Relaxed surfaces of Ta11Li7N16 (P2/m)

Miller indices refer to the conventional cell with roughly a = 5.2 Å, b = 3.0 Å, c = 21.3 Å, beta = 94.7°. A slab's termination, or an adsorbate's site, needn't be the most stable one. Unless it was free, the lattice is the bulk crystal's, which may come from another functional.

A (010) slab (21 Li, 48 N and 33 Ta atoms), relaxed in r2SCAN with the first 51 atoms held:
102
Lattice="5.2101 0 0 -1.6436 21.099 0 0 0 22.4747" pbc="T T F"
Li 2.671 9.874 5.845
Li 0.896 11.224 5.845
N 0.837 9.167 6.138
N 2.729 11.932 6.138
N 0.989 6.382 6.217
N 2.578 14.717 6.217
Li 2.605 0 6.299
N 4.343 1.262 6.305
N 4.219 3.974 6.283
Ta 2.535 5.17 6.307
Ta -0.457 7.808 6.291
Ta 4.023 13.291 6.291
Ta 1.031 15.929 6.307
N -0.653 17.125 6.283
N -0.777 19.837 6.305
Ta 0.526 2.787 6.351
Ta 3.041 18.312 6.351
Ta 0 0 7.518
N 1.622 1.339 7.61
N 3.532 8.999 7.553
N 0.035 12.1 7.553
N 1.945 19.76 7.61
Ta 3.382 2.558 7.738
N 1.695 3.959 7.749
Li -0.034 5.205 7.739
N 3.477 6.371 7.715
Ta 1.806 7.775 7.724
Li 0.076 9.959 7.678
Li 3.491 11.14 7.678
Ta 1.761 13.324 7.724
N 0.089 14.728 7.715
Li 3.601 15.894 7.739
N 1.871 17.14 7.749
Ta 0.184 18.541 7.738
Li 2.605 0 9.23
N 4.31 1.212 9.23
Ta 0.803 2.624 9.23
N 4.23 3.857 9.23
Ta 2.598 5.205 9.23
N 0.922 6.414 9.23
Ta 4.404 7.694 9.23
N 0.915 9.021 9.23
Li 2.667 9.84 9.23
Li 0.899 11.259 9.23
N 2.652 12.078 9.23
Ta -0.837 13.405 9.23
N 2.644 14.685 9.23
Ta 0.968 15.894 9.23
N -0.664 17.242 9.23
Ta 2.764 18.475 9.23
N -0.744 19.887 9.23
Ta 0 0 10.704
N 1.635 1.278 10.694
Ta 3.387 2.517 10.719
Li -0.012 5.141 10.724
Ta 1.806 7.751 10.724
N 3.547 9.044 10.733
Li 0.053 9.843 10.728
Li 3.514 11.256 10.728
N 0.02 12.055 10.733
Ta 1.76 13.348 10.724
Li 3.578 15.958 10.724
Ta 0.179 18.582 10.719
N 1.932 19.82 10.694
N 1.694 3.914 10.762
N 3.505 6.39 10.751
N 0.061 14.709 10.751
N 1.873 17.184 10.762
Li 2.605 0 12.164
N 4.303 1.196 12.21
Ta 0.779 2.588 12.23
Ta 4.473 7.758 12.217
Li 2.718 9.97 12.24
Li 0.848 11.129 12.24
Ta -0.906 13.341 12.217
Ta 2.787 18.511 12.23
N -0.737 19.903 12.21
N 4.222 3.797 12.343
N -0.656 17.302 12.343
Ta 2.594 5.15 12.419
N 0.982 6.455 12.351
N 0.947 9.049 12.421
N 2.62 12.05 12.421
N 2.585 14.644 12.351
Ta 0.972 15.949 12.419
Ta 3.155 2.387 13.606
Li 0.006 5.136 13.625
N 3.534 6.388 13.624
Ta 2.167 7.885 13.643
Ta 1.4 13.214 13.643
N 0.032 14.711 13.624
Li 3.561 15.963 13.625
Ta 0.412 18.712 13.606
Ta 0 0 13.669
N 1.637 1.179 13.662
N 1.753 3.887 13.66
N 3.556 9.155 13.739
N 0.011 11.944 13.739
N 1.814 17.212 13.66
N 1.929 19.92 13.662
Li 0.086 9.937 14.054
Li 3.48 11.162 14.054

A (010) slab (21 Li, 48 N and 33 Ta atoms), relaxed in r2SCAN with the first 51 atoms held:
102
Lattice="5.2101 0 0 -1.6436 21.099 0 0 0 22.4747" pbc="T T F"
Li 0.078 9.934 5.924
Li 3.488 11.165 5.924
N 3.541 9.154 6.231
N 0.026 11.945 6.231
Ta 0 0 6.275
N 1.638 1.185 6.292
Ta 3.158 2.393 6.348
N 1.755 3.893 6.308
Li 0.004 5.137 6.336
N 3.522 6.387 6.34
Ta 2.152 7.88 6.319
Ta 1.415 13.219 6.319
N 0.044 14.712 6.34
Li 3.562 15.962 6.336
N 1.812 17.206 6.308
Ta 0.409 18.706 6.348
N 1.928 19.914 6.292
N 0.932 9.047 7.549
N 2.635 12.051 7.549
N 4.23 3.804 7.618
Ta 2.595 5.151 7.559
N 0.97 6.451 7.613
N 2.597 14.647 7.613
Ta 0.971 15.948 7.559
N -0.664 17.295 7.618
N 4.31 1.2 7.737
Ta 0.788 2.595 7.732
Li 2.707 9.959 7.733
Li 0.859 11.14 7.733
Ta 2.779 18.504 7.732
N -0.744 19.899 7.737
Li 2.605 0 7.787
Ta 4.451 7.746 7.752
Ta -0.884 13.353 7.752
Ta 0 0 9.23
N 1.641 1.286 9.23
Ta 3.407 2.528 9.23
N 1.718 3.934 9.23
Li -0.013 5.133 9.23
N 3.51 6.362 9.23
Ta 1.758 7.75 9.23
N 3.525 8.994 9.23
Li 0.037 9.843 9.23
Li 3.53 11.256 9.23
N 0.041 12.105 9.23
Ta 1.809 13.349 9.23
N 0.057 14.737 9.23
Li 3.58 15.966 9.23
N 1.849 17.165 9.23
Ta 0.159 18.571 9.23
N 1.925 19.813 9.23
Li 2.605 0 10.742
Ta 0.779 2.637 10.722
N 4.228 3.873 10.702
Ta 2.615 5.179 10.711
N 0.948 6.431 10.711
Ta 4.434 7.682 10.728
N 0.938 9.057 10.747
N 2.628 12.042 10.747
Ta -0.867 13.417 10.728
N 2.618 14.668 10.711
Ta 0.951 15.919 10.711
N -0.662 17.226 10.702
Ta 2.788 18.462 10.722
N 4.299 1.23 10.764
Li 2.69 9.835 10.753
Li 0.877 11.264 10.753
N -0.732 19.869 10.764
Ta 3.373 2.56 12.231
N 1.688 3.962 12.205
Li -0.021 5.216 12.229
N 3.487 6.366 12.235
Ta 1.823 7.778 12.235
Ta 1.743 13.321 12.235
N 0.079 14.733 12.235
Li 3.588 15.883 12.229
N 1.878 17.137 12.205
Ta 0.194 18.539 12.231
Li 0.083 9.964 12.298
Li 3.483 11.135 12.298
N 1.615 1.343 12.352
N 3.544 8.993 12.423
N 0.022 12.106 12.423
N 1.952 19.756 12.352
Ta 0 0 12.461
Ta 0.527 2.792 13.607
Ta 2.544 5.173 13.638
Ta 1.023 15.926 13.638
Ta 3.039 18.307 13.607
Li 2.605 0 13.67
N 4.338 1.267 13.666
N 4.225 3.98 13.675
N 1.004 6.386 13.745
Ta -0.439 7.815 13.674
Ta 4.005 13.284 13.674
N 2.562 14.713 13.745
N -0.658 17.119 13.675
N -0.772 19.832 13.666
N 0.847 9.173 13.84
N 2.72 11.926 13.84
Li 2.676 9.874 14.137
Li 0.891 11.225 14.137

A (010) slab with H added as an adsorbate (1 H, 21 Li, 48 N and 33 Ta atoms), relaxed in r2SCAN with the first 51 atoms held:
103
Lattice="5.2101 0 0 -1.6436 21.099 0 0 0 22.4747" pbc="T T F"
Li 2.671 9.874 5.845
Li 0.896 11.224 5.845
N 0.837 9.167 6.138
N 2.729 11.932 6.138
N 0.989 6.382 6.217
N 2.578 14.717 6.217
Li 2.605 0 6.299
N 4.343 1.262 6.305
N 4.219 3.974 6.283
Ta 2.535 5.17 6.307
Ta -0.457 7.808 6.291
Ta 4.023 13.291 6.291
Ta 1.031 15.929 6.307
N -0.653 17.125 6.283
N -0.777 19.837 6.305
Ta 0.526 2.787 6.351
Ta 3.041 18.312 6.351
Ta 0 0 7.518
N 1.622 1.339 7.61
N 3.532 8.999 7.553
N 0.035 12.1 7.553
N 1.945 19.76 7.61
Ta 3.382 2.558 7.738
N 1.695 3.959 7.749
Li -0.034 5.205 7.739
N 3.477 6.371 7.715
Ta 1.806 7.775 7.724
Li 0.076 9.959 7.678
Li 3.491 11.14 7.678
Ta 1.761 13.324 7.724
N 0.089 14.728 7.715
Li 3.601 15.894 7.739
N 1.871 17.14 7.749
Ta 0.184 18.541 7.738
Li 2.605 0 9.23
N 4.31 1.212 9.23
Ta 0.803 2.624 9.23
N 4.23 3.857 9.23
Ta 2.598 5.205 9.23
N 0.922 6.414 9.23
Ta 4.404 7.694 9.23
N 0.915 9.021 9.23
Li 2.667 9.84 9.23
Li 0.899 11.259 9.23
N 2.652 12.078 9.23
Ta -0.837 13.405 9.23
N 2.644 14.685 9.23
Ta 0.968 15.894 9.23
N -0.664 17.242 9.23
Ta 2.764 18.475 9.23
N -0.744 19.887 9.23
Ta 5.203 0.02 10.704
N 1.633 1.276 10.697
Ta 3.389 2.524 10.714
Li -0.012 5.145 10.722
Ta 1.806 7.751 10.725
N 3.547 9.045 10.733
Li 0.054 9.842 10.727
Li 3.513 11.252 10.726
N 0.019 12.054 10.734
Ta 1.762 13.346 10.724
Li 3.576 15.952 10.706
Ta 0.178 18.576 10.725
N 1.933 19.818 10.697
N 1.695 3.917 10.759
N 3.506 6.391 10.752
N 0.06 14.709 10.755
N 1.866 17.175 10.751
N 4.278 1.21 12.196
Ta 0.778 2.598 12.222
Ta 4.473 7.758 12.217
Li 2.72 9.97 12.241
Li 0.847 11.123 12.241
Ta -0.905 13.335 12.217
Ta 2.792 18.502 12.205
N -0.746 19.895 12.226
Li 0.97 21.077 12.179
N 4.228 3.804 12.343
N 2.589 14.64 12.348
Ta 2.591 5.154 12.423
N 0.981 6.456 12.353
N 0.948 9.05 12.422
N 2.62 12.047 12.424
Ta 0.974 15.927 12.399
N -0.651 17.296 12.353
N 1.64 1.189 13.64
Ta 3.166 2.369 13.585
N 1.747 3.884 13.648
Li 0.004 5.139 13.625
N 3.533 6.389 13.628
Ta 2.167 7.888 13.645
Ta 1.401 13.205 13.646
N 0.039 14.71 13.626
Li 3.562 15.948 13.603
N 1.838 17.21 13.647
Ta 0.428 18.655 13.648
N 3.556 9.157 13.741
N 0.011 11.94 13.741
N 1.948 19.892 13.658
Ta -1.615 21.075 13.663
Li 0.087 9.933 14.059
Li 3.48 11.159 14.061
H -0.648 19.788 14.837

A (010) slab with H added as an adsorbate (1 H, 21 Li, 48 N and 33 Ta atoms), relaxed in r2SCAN with the first 51 atoms held:
103
Lattice="5.2101 0 0 -1.6436 21.099 0 0 0 22.4747" pbc="T T F"
Li 0.078 9.934 5.924
Li 3.488 11.165 5.924
N 3.541 9.154 6.231
N 0.026 11.945 6.231
Ta 0 0 6.275
N 1.638 1.185 6.292
Ta 3.158 2.393 6.348
N 1.755 3.893 6.308
Li 0.004 5.137 6.336
N 3.522 6.387 6.34
Ta 2.152 7.88 6.319
Ta 1.415 13.219 6.319
N 0.044 14.712 6.34
Li 3.562 15.962 6.336
N 1.812 17.206 6.308
Ta 0.409 18.706 6.348
N 1.928 19.914 6.292
N 0.932 9.047 7.549
N 2.635 12.051 7.549
N 4.23 3.804 7.618
Ta 2.595 5.151 7.559
N 0.97 6.451 7.613
N 2.597 14.647 7.613
Ta 0.971 15.948 7.559
N -0.664 17.295 7.618
N 4.31 1.2 7.737
Ta 0.788 2.595 7.732
Li 2.707 9.959 7.733
Li 0.859 11.14 7.733
Ta 2.779 18.504 7.732
N -0.744 19.899 7.737
Li 2.605 0 7.787
Ta 4.451 7.746 7.752
Ta -0.884 13.353 7.752
Ta 0 0 9.23
N 1.641 1.286 9.23
Ta 3.407 2.528 9.23
N 1.718 3.934 9.23
Li -0.013 5.133 9.23
N 3.51 6.362 9.23
Ta 1.758 7.75 9.23
N 3.525 8.994 9.23
Li 0.037 9.843 9.23
Li 3.53 11.256 9.23
N 0.041 12.105 9.23
Ta 1.809 13.349 9.23
N 0.057 14.737 9.23
Li 3.58 15.966 9.23
N 1.849 17.165 9.23
Ta 0.159 18.571 9.23
N 1.925 19.813 9.23
Ta 0.783 2.635 10.735
N 4.218 3.865 10.703
Ta 2.61 5.235 10.714
N 0.941 6.427 10.712
Ta 4.429 7.693 10.734
N 0.943 9.056 10.742
N 2.627 12.041 10.746
Ta -0.867 13.414 10.729
N 2.621 14.666 10.712
Ta 0.953 15.911 10.713
N -0.658 17.224 10.703
Ta 2.787 18.457 10.722
Li 0.968 21.088 10.717
N 4.305 1.226 10.753
Li 2.687 9.84 10.75
Li 0.876 11.262 10.754
N -0.729 19.87 10.771
Ta 3.376 2.552 12.196
N 1.704 3.945 12.247
Li -0.04 5.192 12.241
N 3.533 6.402 12.224
Ta 1.745 13.314 12.238
N 0.08 14.727 12.235
Li 3.587 15.87 12.229
N 1.878 17.127 12.208
Ta 0.195 18.523 12.235
Ta 1.815 7.794 12.255
Li 0.084 9.959 12.298
Li 3.484 11.13 12.296
N 1.948 19.751 12.349
N 1.609 1.345 12.387
N 3.546 9.015 12.393
N 0.023 12.099 12.422
Ta -1.64 21.051 12.435
N 4.325 1.247 13.643
Ta 2.507 5.199 13.619
Ta -0.487 7.783 13.639
Ta 1.026 15.909 13.643
Ta 3.036 18.284 13.61
Li 0.963 21.077 13.644
Ta 0.476 2.733 13.657
N 4.182 3.934 13.656
N 0.956 6.373 13.697
Ta 4.01 13.273 13.674
N 2.566 14.704 13.745
N -0.662 17.108 13.677
N -0.776 19.821 13.67
N 0.851 9.134 13.816
N 2.719 11.919 13.839
Li 2.672 9.855 14.124
Li 0.891 11.198 14.135
H 1.61 3.837 14.815

A (010) slab with H added as an adsorbate (1 H, 21 Li, 48 N and 33 Ta atoms), relaxed in r2SCAN with the first 51 atoms held:
103
Lattice="5.2101 0 0 -1.6436 21.099 0 0 0 22.4747" pbc="T T F"
Li 2.671 9.874 5.845
Li 0.896 11.224 5.845
N 0.837 9.167 6.138
N 2.729 11.932 6.138
N 0.989 6.382 6.217
N 2.578 14.717 6.217
Li 2.605 0 6.299
N 4.343 1.262 6.305
N 4.219 3.974 6.283
Ta 2.535 5.17 6.307
Ta -0.457 7.808 6.291
Ta 4.023 13.291 6.291
Ta 1.031 15.929 6.307
N -0.653 17.125 6.283
N -0.777 19.837 6.305
Ta 0.526 2.787 6.351
Ta 3.041 18.312 6.351
Ta 0 0 7.518
N 1.622 1.339 7.61
N 3.532 8.999 7.553
N 0.035 12.1 7.553
N 1.945 19.76 7.61
Ta 3.382 2.558 7.738
N 1.695 3.959 7.749
Li -0.034 5.205 7.739
N 3.477 6.371 7.715
Ta 1.806 7.775 7.724
Li 0.076 9.959 7.678
Li 3.491 11.14 7.678
Ta 1.761 13.324 7.724
N 0.089 14.728 7.715
Li 3.601 15.894 7.739
N 1.871 17.14 7.749
Ta 0.184 18.541 7.738
Li 2.605 0 9.23
N 4.31 1.212 9.23
Ta 0.803 2.624 9.23
N 4.23 3.857 9.23
Ta 2.598 5.205 9.23
N 0.922 6.414 9.23
Ta 4.404 7.694 9.23
N 0.915 9.021 9.23
Li 2.667 9.84 9.23
Li 0.899 11.259 9.23
N 2.652 12.078 9.23
Ta -0.837 13.405 9.23
N 2.644 14.685 9.23
Ta 0.968 15.894 9.23
N -0.664 17.242 9.23
Ta 2.764 18.475 9.23
N -0.744 19.887 9.23
Ta 0.002 0.007 10.705
N 1.64 1.281 10.695
Ta 3.389 2.521 10.721
Li -0.008 5.146 10.725
Ta 1.813 7.743 10.748
N 3.562 9.043 10.713
Li 0.067 9.832 10.73
Li 3.52 11.244 10.727
N 0.02 12.057 10.734
Ta 1.759 13.343 10.729
Li 3.578 15.955 10.727
Ta 0.181 18.584 10.719
N 1.935 19.823 10.695
N 1.697 3.912 10.753
N 3.525 6.372 10.754
N 0.064 14.71 10.751
N 1.873 17.186 10.76
Li 2.608 0.012 12.17
N 4.309 1.207 12.213
Ta 0.784 2.607 12.224
Ta 4.484 7.755 12.207
Li 2.694 9.943 12.205
Ta -0.904 13.334 12.221
Ta 2.79 18.511 12.227
N -0.735 19.907 12.21
N 0.964 6.451 12.35
Li 0.825 11.099 12.263
N 2.588 14.643 12.349
N -0.652 17.305 12.345
N 4.219 3.802 12.352
Ta 2.593 5.229 12.412
N 0.948 9.044 12.374
N 2.615 12.044 12.42
Ta 0.976 15.938 12.421
Ta 3.145 2.435 13.603
N 1.757 3.91 13.644
Li 0.007 5.159 13.633
N 3.52 6.422 13.648
Ta 1.4 13.2 13.643
N 0.034 14.708 13.624
Li 3.566 15.961 13.624
Ta 0.421 18.715 13.605
Ta 0.012 0.014 13.665
N 1.631 1.195 13.666
Ta 2.139 7.922 13.729
N 3.559 9.13 13.676
N 0.004 11.945 13.742
N 1.817 17.213 13.656
N 1.937 19.924 13.663
Li 3.502 11.115 14.012
Li 0.131 9.829 14.14
H 1.09 8.551 15.136
